Relaxed surfaces of Rb6As2S4TeSe3 (P-1)

Miller indices refer to the conventional cell with roughly a = 9.8 Å, b = 11.4 Å, c = 10.1 Å, alpha = 90.3°, beta = 90.8°, gamma = 90.2°. A slab's termination, or an adsorbate's site, needn't be the most stable one. Unless it was free, the lattice is the bulk crystal's, which may come from another functional.

A (011) slab (8 As, 24 Rb, 16 S, 12 Se and 4 Te atoms), relaxed in r2SCAN:
64
Lattice="9.7519 0 0 -0.1629 15.0937 0 0 0 30.1754" pbc="T T F"
Se 6.538 7.35 8.036
S 8.207 15.024 8.171
Te 4.812 13.266 8.657
Rb 1.174 13.457 9.077
Rb 3.53 5.867 9.159
S 9.632 5.743 9.276
Rb 0.161 9.158 9.427
Rb 4.62 1.733 9.517
As 7.066 14.011 9.672
As 7.616 6.373 9.814
Rb 5.538 9.953 10.11
Rb 9.083 2.523 10.156
Se 8.209 12.165 10.576
Se 6.348 4.592 10.675
S 1.861 0.629 11.303
S 2.88 8.1 11.306
S 6.861 0.281 11.354
S 7.781 7.834 11.447
Se 1.289 11.263 12.081
Se 3.388 3.775 12.171
Rb 4.114 13.582 12.383
Rb 0.502 5.921 12.591
As 2.544 9.493 12.949
As 2.128 1.994 12.985
Rb 5.309 6.652 13.27
Rb 9.166 14.16 13.316
Rb 6.364 2.512 13.737
S 0.183 2.652 13.734
Rb 8.392 10.073 13.849
Te 4.776 10.376 13.858
S 1.529 8.481 14.583
Se 3.262 0.888 14.689
Se 6.327 14.206 15.487
S 8.06 6.613 15.593
Te 4.813 4.718 16.318
Rb 1.197 5.021 16.326
S 9.406 12.442 16.441
Rb 3.225 12.582 16.438
Rb 0.423 0.934 16.86
Rb 4.28 8.442 16.905
As 7.045 5.601 17.227
As 7.461 13.1 17.19
Rb 9.087 9.173 17.585
Rb 5.475 1.512 17.793
Se 6.201 11.318 18.005
Se 8.3 3.83 18.094
S 1.808 7.26 18.728
S 2.728 14.812 18.821
S 6.709 6.994 18.87
S 7.728 14.465 18.872
Se 3.241 10.502 19.501
Se 1.38 2.928 19.6
Rb 0.506 12.571 20.019
Rb 4.051 5.141 20.065
As 1.973 8.721 20.361
As 2.523 1.082 20.503
Rb 9.428 5.936 20.749
Rb 4.969 13.36 20.658
S -0.043 9.351 20.9
Rb 6.059 9.227 21.017
Rb 8.415 1.637 21.098
Te 4.777 1.828 21.518
S 1.382 0.07 22.005
Se 3.051 7.743 22.14

A (011) slab (8 As, 24 Rb, 16 S, 12 Se and 4 Te atoms), relaxed in r2SCAN with the first 28 atoms held:
64
Lattice="9.7519 0 0 -0.1629 15.0937 0 0 0 30.7205" pbc="T T F"
Te 4.829 13.221 12.73
Rb 1.202 13.448 12.846
S 9.577 5.817 12.923
Rb 3.394 5.897 13.002
Rb 0.495 9.372 13.391
Rb 4.311 1.779 13.53
As 7.63 6.481 13.67
As 7.065 14.088 13.658
Rb 9.296 2.526 14.177
Rb 5.406 9.957 14.258
Se 6.451 4.661 14.514
Se 8.229 12.26 14.523
S 6.873 0.416 15.266
S 7.914 7.926 15.277
S 1.85 0.506 15.444
S 2.89 8.017 15.455
Se 3.312 3.772 16.207
Se 1.371 11.266 16.198
Rb 0.468 5.907 16.544
Rb 4.194 13.569 16.462
As 2.133 1.951 17.05
As 2.536 9.438 17.062
Rb 5.452 6.654 17.191
Rb 9.106 14.154 17.329
Rb 6.369 2.535 17.719
S 0.187 2.616 17.798
Rb 8.399 10.078 17.874
Te 4.771 10.305 17.99
S 1.537 9.263 7.805
S 2.665 1.401 7.868
Rb 3.603 6.725 8.403
Se 1.015 4.531 8.82
Rb 0.477 14.193 9.046
Se 3.27 12.253 9.171
As 2.354 2.752 9.493
As 1.973 10.373 9.578
Rb 5.061 0.101 9.652
Rb 9.501 7.522 10.003
Te 4.628 3.724 10.311
Rb 6.191 10.743 10.403
S 0.1 11.035 10.531
Rb 8.272 3.419 10.8
Se 3.17 8.99 11.081
S 1.448 1.693 11.189
Se 6.44 7.469 11.923
S 8.277 0.004 12.037
S 1.486 8.428 18.684
Se 3.323 0.963 18.797
S 8.316 6.739 19.531
Se 6.431 14.536 19.64
Rb 1.492 5.013 19.92
S 9.501 12.491 20.189
Rb 3.41 12.783 20.317
Te 5.136 4.708 20.409
Rb 0.263 0.91 20.718
Rb 4.702 8.331 21.068
As 7.628 13.153 21.142
As 7.41 5.68 21.228
Se 6.331 11.273 21.55
Rb 9.124 9.333 21.675
Se 8.749 3.902 21.901
Rb 6.161 1.707 22.318
S 7.099 7.032 22.853
S 8.063 14.263 22.915

A (01-1) slab (8 As, 24 Rb, 16 S, 12 Se and 4 Te atoms), relaxed in r2SCAN:
64
Lattice="9.7519 0 0 0.1863 15.0914 0 0 0 30.205" pbc="T T F"
Se 6.556 5.248 8.07
Se 8.468 12.795 8.059
Te 4.988 14.524 8.732
Rb 3.548 6.739 9.159
S 9.648 6.864 9.283
Rb 1.373 14.459 9.288
Rb 0.124 3.406 9.516
Rb 4.648 10.944 9.512
As 7.26 13.811 9.723
As 7.631 6.252 9.835
Rb 9.125 10.116 10.142
Rb 5.586 2.675 10.158
S 8.12 0.434 10.601
Se 6.365 8.05 10.666
S 2.86 4.454 11.272
S 1.885 12.032 11.325
S 6.913 12.385 11.357
S 7.788 4.827 11.503
S 1.384 1.393 12.164
Se 3.409 8.891 12.169
Rb 4.307 14.144 12.43
Rb 0.525 6.771 12.578
As 2.539 3.071 12.925
As 2.146 10.664 13.005
Rb 5.255 5.987 13.264
Rb 9.36 13.607 13.297
Rb 8.39 2.409 13.748
Rb 6.396 10.117 13.725
S 0.198 10.013 13.751
Te 4.775 2.247 13.871
Se 1.457 4.172 14.667
Se 3.276 11.752 14.721
Se 8.143 6.031 15.538
Se 6.511 13.542 15.484
Te 4.825 7.955 16.334
Rb 3.205 0.085 16.48
S 9.403 0.189 16.454
Rb 1.211 7.793 16.457
Rb 4.346 4.216 16.941
Rb 0.427 11.687 16.908
As 7.641 14.63 17.2
As 7.062 7.131 17.28
Rb 9.076 3.432 17.627
Rb 5.48 11.15 17.775
Se 6.192 1.311 18.036
S 8.217 8.81 18.041
S 1.813 5.376 18.702
S 2.874 12.909 18.848
S 6.74 5.749 18.933
S 7.902 13.262 18.88
Se 3.236 2.152 19.539
S 1.48 9.769 19.604
Rb 4.014 7.528 20.047
Rb 0.476 0.087 20.063
As 1.969 3.951 20.37
As 2.527 11.482 20.482
Rb 9.477 6.796 20.689
Rb 5.139 14.35 20.693
S 9.705 3.339 20.922
Rb 8.414 10.835 20.917
Rb 6.053 3.464 21.046
Te 4.799 10.77 21.473
Se 3.045 4.954 22.135
Se 1.319 12.499 22.146

A (1-11) slab (8 As, 24 Rb, 16 S, 12 Se and 4 Te atoms), relaxed in r2SCAN with the first 22 atoms held:
64
Lattice="14.109 0 0 -6.8541 13.2345 0 0 0 27.3382" pbc="T T F"
S 6.84 5.683 11.623
S 0.575 12.394 11.866
S -2.346 10.392 12.072
Rb 8.353 8.933 12.449
Rb 6.2 2.317 12.456
Rb -1.671 3.631 12.5
S 10.256 6.217 12.518
Se 5.165 10.545 12.453
Rb -4.669 12.745 12.566
Te 0.923 6.398 12.766
Rb 10.088 0.203 13.481
Rb 4.408 7.044 13.857
Te 13.573 0.85 14.572
S 4.24 1.03 14.82
Rb 2.058 3.617 14.838
Rb -1.798 7.737 14.772
Rb 8.296 4.93 14.882
Se 2.477 9.938 14.885
Rb -0.711 11.55 14.89
S -4.121 10.09 15.266
S 7.067 8.088 15.472
S 7.656 1.565 15.715
Rb 11.339 3.531 8.387
Te -0.488 10.565 8.604
Se 9.236 6.203 8.934
S 4.356 10.75 8.855
Rb 2.066 13.09 9.036
Rb 1.083 1.16 9.141
Rb 5.287 3.917 9.202
Rb 6.205 8.124 9.267
S 0 4.544 9.46
S 3.091 6.376 9.575
S 7.721 11.224 9.941
Se 4.442 0.453 10.234
Rb -1.783 7.578 10.173
As 5.628 11.576 10.397
Se 12.006 0.651 10.502
As 1.723 5.117 10.675
As -1.207 11.73 10.758
Se 9.297 3.01 11.007
As 8.914 5.317 11.057
Rb 2.135 9.425 11.069
Se 2.804 3.146 11.355
Se 11.692 4.102 15.983
As 5.582 1.93 16.282
Se 5.199 4.238 16.331
Rb 5.506 11.058 16.27
As 8.849 8.753 16.58
As 12.773 2.13 16.664
Se 2.49 6.597 16.837
As 2.014 8.906 16.941
Se 10.054 6.795 17.104
Rb -4.684 12.904 17.165
S -0.08 9.258 17.398
S 11.405 0.871 17.764
S 0.387 2.704 17.878
Rb 9.209 3.331 18.136
Rb 1.437 12.358 18.071
Rb -0.696 6.088 18.197
Rb 5.576 7.393 18.302
Se 5.26 1.044 18.405
S 3.286 9.732 18.483
Te 8.13 9.917 18.735
Rb 3.157 3.717 18.952
